Relaxed structures: P63/mmc Cd(0001) on Pnma SrZnO2(001)

8 cells of Cd(0001) on 3 of SrZnO2(001), with [11-20] along [100]; the film is strained by −2.9% and −3.2% in the plane and +6.5% along its normal. The learned potential PET-MAD placed the film on the substrate, for up to three pairs of terminations. DFT then relaxed up to 6 Å on each side of the interface, with the rest of the substrate held and the rest of the film rigid, and the same atoms of each slab alone.

The interface (Cd40O48Sr24Zn24), relaxed in r2SCAN+rVV10:
136
Lattice="0 5.7911 0 -9.9988 0 0 0 0 50.4" pbc="T T F"
O -7.498 4.408 7.406
O -4.165 4.408 7.406
O -0.833 4.408 7.406
Zn -9.165 3.937 8.105
Zn -5.832 3.937 8.105
Zn -2.499 3.937 8.105
Sr -7.499 0.884 8.359
Sr -4.166 0.884 8.359
Sr -0.833 0.884 8.359
O -9.166 2.442 9.405
O -5.834 2.442 9.405
O -2.501 2.442 9.405
O -9.167 5.423 9.729
O -5.834 5.423 9.729
O -2.501 5.423 9.729
Sr -7.499 3.903 10.844
Sr -4.166 3.903 10.844
Sr -0.833 3.903 10.844
Zn -9.165 1.105 10.967
Zn -5.832 1.105 10.967
Zn -2.499 1.105 10.967
O -7.498 1.493 11.943
O -4.165 1.493 11.943
O -0.832 1.493 11.943
O -9.165 4.286 12.831
O -5.833 4.286 12.831
O -2.5 4.286 12.831
Zn -7.499 4.606 13.848
Zn -4.166 4.606 13.848
Zn -0.833 4.606 13.848
Sr -9.165 1.783 13.862
Sr -5.833 1.783 13.862
Sr -2.5 1.783 13.862
O -7.499 0.29 15.117
O -4.166 0.29 15.117
O -0.833 0.29 15.117
O -7.499 3.185 15.29
O -4.166 3.185 15.29
O -0.833 3.185 15.29
Sr -9.165 4.679 16.545
Sr -5.833 4.679 16.545
Sr -2.5 4.679 16.545
Zn -7.499 1.711 16.559
Zn -4.166 1.711 16.559
Zn -0.833 1.711 16.559
O -9.165 1.391 17.576
O -5.833 1.391 17.576
O -2.5 1.391 17.576
O -7.499 4.4 18.489
O -4.166 4.4 18.489
O -0.833 4.4 18.489
Sr -7.499 1.112 19.521
Sr -4.166 1.112 19.521
Sr -0.833 1.112 19.521
Zn -9.165 4.08 19.507
Zn -5.833 4.08 19.507
Zn -2.5 4.08 19.507
O -9.165 2.606 20.776
O -5.833 2.606 20.776
O -2.5 2.606 20.776
O -9.165 5.501 20.949
O -5.833 5.501 20.949
O -2.5 5.501 20.949
Zn -9.165 1.185 22.218
Zn -5.833 1.185 22.218
Zn -2.5 1.185 22.218
Sr -7.499 4.008 22.204
Sr -4.166 4.008 22.204
Sr -0.833 4.008 22.204
O -7.499 1.505 23.235
O -4.166 1.505 23.235
O -0.833 1.505 23.235
O -9.171 4.286 24.142
O -5.832 4.297 24.124
O -2.494 4.285 24.143
Zn -7.497 4.692 25.108
Zn -4.167 4.691 25.11
Zn -0.833 4.665 25.135
Sr -9.173 1.857 25.193
Sr -5.832 1.881 25.183
Sr -2.492 1.857 25.195
O -0.833 0.338 26.392
O -7.49 0.363 26.365
O -4.175 0.363 26.367
O -7.498 3.335 26.629
O -4.166 3.334 26.633
O -0.833 3.279 26.68
Sr -9.164 4.799 27.772
Sr -2.499 4.798 27.777
Sr -5.833 4.854 27.784
Zn -7.512 1.826 27.86
Zn -4.152 1.824 27.864
Zn -0.831 1.774 27.969
O -5.833 1.454 28.649
O -9.134 1.311 28.683
O -2.527 1.31 28.683
Cd -5.82 2.329 30.827
Cd -8.381 0.895 30.896
Cd -3.27 0.893 30.902
Cd -8.293 3.801 31.229
Cd -3.359 3.791 31.256
Cd -0.821 2.35 31.383
Cd -0.823 5.205 31.378
Cd -5.824 5.267 31.444
Cd -7.479 2.277 33.911
Cd -2.498 2.289 34.082
Cd -4.994 3.731 34.077
Cd -2.499 5.19 34.097
Cd -9.975 0.843 34.166
Cd -4.989 0.853 34.197
Cd -9.979 3.738 34.156
Cd -7.489 5.178 34.178
Cd -8.322 0.848 37.059
Cd -3.322 0.848 37.059
Cd -5.822 2.296 37.059
Cd -0.823 2.296 37.059
Cd -8.322 3.744 37.059
Cd -3.322 3.744 37.059
Cd -5.822 5.192 37.059
Cd -0.823 5.192 37.059
Cd -9.987 0.843 40.011
Cd -4.988 0.843 40.011
Cd -7.487 2.291 40.011
Cd -2.488 2.291 40.011
Cd -9.987 3.739 40.011
Cd -4.988 3.739 40.011
Cd -7.487 5.186 40.011
Cd -2.488 5.186 40.011
Cd -8.321 0.847 42.964
Cd -3.321 0.847 42.964
Cd -5.821 2.295 42.964
Cd -0.822 2.295 42.964
Cd -8.321 3.743 42.964
Cd -3.321 3.743 42.964
Cd -5.821 5.19 42.964
Cd -0.822 5.19 42.964

The strained slab of P63/mmc Cd(0001) alone (Cd40), relaxed in r2SCAN+rVV10:
40
Lattice="0 5.7911 0 -9.9988 0 0 0 0 25.6" pbc="T T F"
Cd -8.301 0.799 6.939
Cd -3.301 0.8 6.925
Cd -5.803 2.246 6.934
Cd -0.804 2.248 6.909
Cd -8.303 3.694 6.93
Cd -3.301 3.694 6.936
Cd -5.803 5.143 6.921
Cd -0.803 5.144 6.942
Cd -9.967 0.79 9.838
Cd -4.966 3.687 9.85
Cd -4.968 0.791 9.873
Cd -7.466 2.24 9.878
Cd -2.467 2.238 9.87
Cd -9.965 3.683 9.859
Cd -7.466 5.134 9.871
Cd -2.469 5.134 9.88
Cd -8.303 0.782 12.787
Cd -3.304 0.782 12.787
Cd -5.804 2.23 12.787
Cd -0.804 2.23 12.787
Cd -8.303 3.677 12.787
Cd -3.304 3.677 12.787
Cd -5.804 5.125 12.787
Cd -0.804 5.125 12.787
Cd -9.969 0.776 15.738
Cd -4.969 0.776 15.738
Cd -7.469 2.224 15.738
Cd -2.47 2.224 15.738
Cd -9.969 3.672 15.738
Cd -4.969 3.672 15.738
Cd -7.469 5.12 15.738
Cd -2.47 5.12 15.738
Cd -8.302 0.781 18.691
Cd -3.303 0.781 18.691
Cd -5.802 2.228 18.691
Cd -0.803 2.228 18.691
Cd -8.302 3.676 18.691
Cd -3.303 3.676 18.691
Cd -5.802 5.124 18.691
Cd -0.803 5.124 18.691
